Relaxed surfaces of PbCuAsS3 (Pmn21)

Miller indices refer to the conventional cell with roughly a = 7.6 Å, b = 8.1 Å, c = 8.7 Å. A slab's termination, or an adsorbate's site, needn't be the most stable one. Unless it was free, the lattice is the bulk crystal's, which may come from another functional.

A (110) slab (8 As, 8 Cu, 8 Pb and 24 S atoms), relaxed in r2SCAN+rVV10 with the first 18 atoms held:
48
Lattice="8.7929 0 0 0 11.094 0 0 0 25.1626" pbc="T T F"
Pb 2.696 2.739 10.752
Pb 4.395 8.131 10.898
Cu 6.465 5.14 11
As 8.52 7.824 11.187
Cu 2.069 10.384 11.286
As 7.762 1.882 11.558
S 8.316 4.08 11.88
S 7.064 9.294 12.148
S 0.906 0.97 12.416
S 5.303 6.166 12.747
S 2.668 8.936 13.014
S 3.919 3.057 13.283
As 3.366 5.254 13.604
Cu 6.465 7.847 13.877
As 4.123 10.406 13.976
Cu 2.069 1.996 14.163
Pb 8.792 10.099 14.265
Pb 7.092 4.397 14.41
S 5.437 0.737 7.137
S 2.347 3.289 7.823
S 4.03 8.87 7.829
As 3.484 11.051 7.996
As 3.725 4.96 8.262
Cu 6.097 2.19 8.679
Pb 0.002 4.574 8.95
Cu 2.321 8.049 8.973
Pb 6.626 10.221 9.051
S 8.218 1.676 9.366
S 5.126 3.837 9.733
S 7.086 6.95 9.682
S 0.713 9.329 9.776
S 2.377 5.986 9.852
S 3.948 0.236 10.305
S 8.345 6.9 14.857
S 6.774 1.15 15.311
S 0.73 3.299 15.43
S 5.11 8.901 15.386
S 2.69 0.186 15.481
S 3.821 5.461 15.797
Pb 2.23 8.009 16.112
Pb 4.399 2.562 16.213
Cu 6.718 10.181 16.19
Cu 1.701 4.947 16.484
As 8.121 2.176 16.901
As 7.88 7.179 17.167
S 6.743 3.847 17.339
S 8.426 9.36 17.334
S 1.041 6.399 18.025

A (111) slab (12 As, 12 Cu, 12 Pb and 36 S atoms), relaxed in r2SCAN+rVV10 with the first 26 atoms held:
72
Lattice="11.094 0 0 5.2086 10.3909 0 0 0 28.1998" pbc="T T F"
Pb 11.905 10.255 11.619
Pb 14.057 6.894 11.895
S 15.234 9.812 12.27
Pb 0.995 1.38 12.402
S 4.19 0.648 12.67
S 2.158 4.305 12.766
Cu 5.954 8.592 13.085
Cu 9.098 3.186 13.418
As 5.84 4.581 13.637
S 7.693 1.461 13.733
S 8.037 5.221 13.66
S 4.928 6.677 13.943
As 9.212 9.392 14.248
As 14.364 10.231 14.337
As 11.782 5.024 14.355
S 12.894 8.487 14.375
S 7.014 9.689 14.815
S 10.912 2.979 14.871
Cu 14.341 7.059 15.519
Pb 3.146 2.584 15.551
Cu 6.596 1.769 15.669
S 5.653 3.87 15.805
S 4.915 0.183 16.006
S 13.244 5.18 16.078
Pb 6.697 7.305 16.305
Pb 8.848 3.944 16.58
S 4.082 2.435 7.449
Pb 8.164 10.06 7.496
Pb 6.359 4.574 7.747
S 7.447 7.333 8.086
S 8.975 3.966 8.198
Cu 5.663 1.809 8.822
S 12.667 4.44 8.78
As 11.178 7.588 9.012
Cu 14.084 6.104 9.134
S 13.303 8.209 9.054
S 10.267 9.785 9.162
As 9.077 2.189 9.538
As 3.029 2.91 9.45
S 1.7 0.987 9.563
As 5.904 7.946 9.591
S 5.076 5.804 9.961
S 6.963 2.393 10.444
Cu 8.476 10.065 10.746
Cu 11.887 4.763 10.896
Pb 8.455 5.62 10.854
S 10.916 6.894 11.188
S 10.16 3.186 11.327
S 7.323 8.193 11.344
S 10.034 6.784 16.94
Pb 12.01 8.81 17.156
S 4.197 8.108 17.353
S 8.025 1.353 17.479
Cu 11.835 5.581 17.759
Cu 3.976 0.095 18.17
As 11.732 1.537 18.273
S 2.877 2.146 18.31
S 7.766 8.772 18.466
S 10.903 3.689 18.786
S 7.591 5.394 19.01
As 9.124 7.029 19.043
As 4.13 6.539 19.078
As 6.504 1.894 19.214
S 12.941 6.571 19.501
S 10.936 10.22 19.601
Cu 8.87 3.698 19.71
Cu 6.185 9.021 19.935
Pb 14.2 10.02 19.86
Pb 2.008 3.958 20.319
S 0.455 0.784 20.357
S 7.979 2.049 20.911
S 4.672 7.722 20.879

A (101) slab (8 As, 8 Cu, 8 Pb and 24 S atoms), relaxed in r2SCAN+rVV10 with the first 18 atoms held:
48
Lattice="8.0804 0 0 0 11.6233 0 0 0 25.1821" pbc="T T F"
Pb 3.391 3.72 10.601
Pb 4.69 9.531 10.601
As 0.015 4.8 11.535
As 8.065 10.611 11.535
Cu 6.269 1.954 11.685
Cu 1.812 7.766 11.685
S 0.427 2.582 11.875
S 7.653 8.393 11.875
S 2.022 5.594 12.221
S 6.058 11.405 12.221
S 4.893 3.297 12.961
S 3.187 9.109 12.961
As 3.513 1.741 13.915
As 4.568 7.553 13.915
Cu 1.812 5.377 14.448
Cu 6.269 11.189 14.448
Pb 7.644 2.52 14.588
Pb 0.437 8.331 14.588
S 2.972 2.75 7.596
S 5.108 8.561 7.596
As 4.285 1.082 8.15
As 3.795 6.894 8.15
Pb 0.696 1.782 9.018
Pb 7.384 7.593 9.018
Cu 6.183 4.427 9.295
S 0.39 4.763 9.288
Cu 1.897 10.239 9.295
S 7.69 10.575 9.288
S 5.869 2.249 9.37
S 2.212 8.06 9.37
S 3.137 0.289 10.02
S 4.943 6.1 10.02
S 7.649 5.556 15.07
S 0.431 11.367 15.07
S 2.334 3.207 15.252
S 5.747 9.018 15.252
S 4.869 0.97 15.567
S 3.211 6.781 15.567
Pb 4.987 4.623 16.09
Pb 3.094 10.435 16.09
Cu 1.384 2.243 17.019
Cu 6.696 8.054 17.019
As 8.028 5.309 17.4
As 0.053 11.12 17.4
S 7.491 3.132 17.59
S 0.589 8.944 17.59
S 2.011 0.381 18.082
S 6.069 6.192 18.082

A (110) slab (12 As, 12 Cu, 12 Pb and 36 S atoms), relaxed in r2SCAN+rVV10 with the first 30 atoms held:
72
Lattice="8.7929 0 0 0 11.094 0 0 0 30.6993" pbc="T T F"
S 8.316 4.08 11.88
S 7.064 9.294 12.148
S 0.906 0.97 12.416
S 5.303 6.166 12.747
S 2.668 8.936 13.014
S 3.919 3.057 13.283
As 3.366 5.254 13.604
Cu 6.465 7.847 13.877
As 4.123 10.406 13.976
Cu 2.069 1.996 14.163
Pb 8.792 10.099 14.265
Pb 7.092 4.397 14.41
S 8.316 6.904 14.882
S 7.064 1.069 15.197
S 0.777 3.401 15.348
S 5.173 8.944 15.351
S 2.668 0.182 15.502
S 3.919 5.441 15.817
Pb 2.696 7.948 16.289
Pb 4.395 2.246 16.435
Cu 6.465 10.349 16.537
As 8.52 1.938 16.724
Cu 2.069 4.498 16.823
As 7.762 7.091 17.095
S 8.316 9.288 17.416
S 7.064 3.409 17.685
S 0.906 6.179 17.953
S 5.303 0.281 18.283
S 2.668 3.051 18.551
S 3.919 8.265 18.82
S 5.436 0.732 7.122
S 2.332 3.309 7.757
S 4.031 8.853 7.81
As 3.491 11.027 7.982
As 3.685 4.992 8.231
Cu 6.066 2.184 8.679
Pb 0.008 4.535 8.921
Cu 2.335 8.038 8.978
Pb 6.61 10.219 9.038
S 8.141 1.665 9.461
S 7.111 6.961 9.64
S 5.127 3.879 9.679
S 0.722 9.386 9.687
S 2.343 5.976 9.851
S 3.977 0.191 10.297
Pb 2.771 2.672 10.699
Pb 4.43 8.088 10.939
Cu 6.454 5.181 10.968
As 8.56 7.888 11.093
Cu 2.054 10.365 11.244
As 7.73 1.865 11.676
As 3.334 10.48 19.023
Cu 6.45 1.98 19.455
As 4.164 4.457 19.606
Cu 2.058 7.164 19.732
Pb 0.034 4.257 19.761
Pb 7.167 9.673 20.001
S 8.373 1.06 20.402
S 6.739 6.369 20.849
S 5.118 2.959 21.012
S 0.73 8.466 21.021
S 2.714 5.384 21.059
S 3.744 10.68 21.238
Pb 2.214 2.126 21.662
Cu 6.732 4.307 21.721
Pb 4.404 7.81 21.778
Cu 1.669 10.161 22.02
As 8.082 7.353 22.468
As 7.887 1.317 22.718
S 8.428 3.492 22.889
S 6.728 9.036 22.943
S 1.039 0.519 23.577
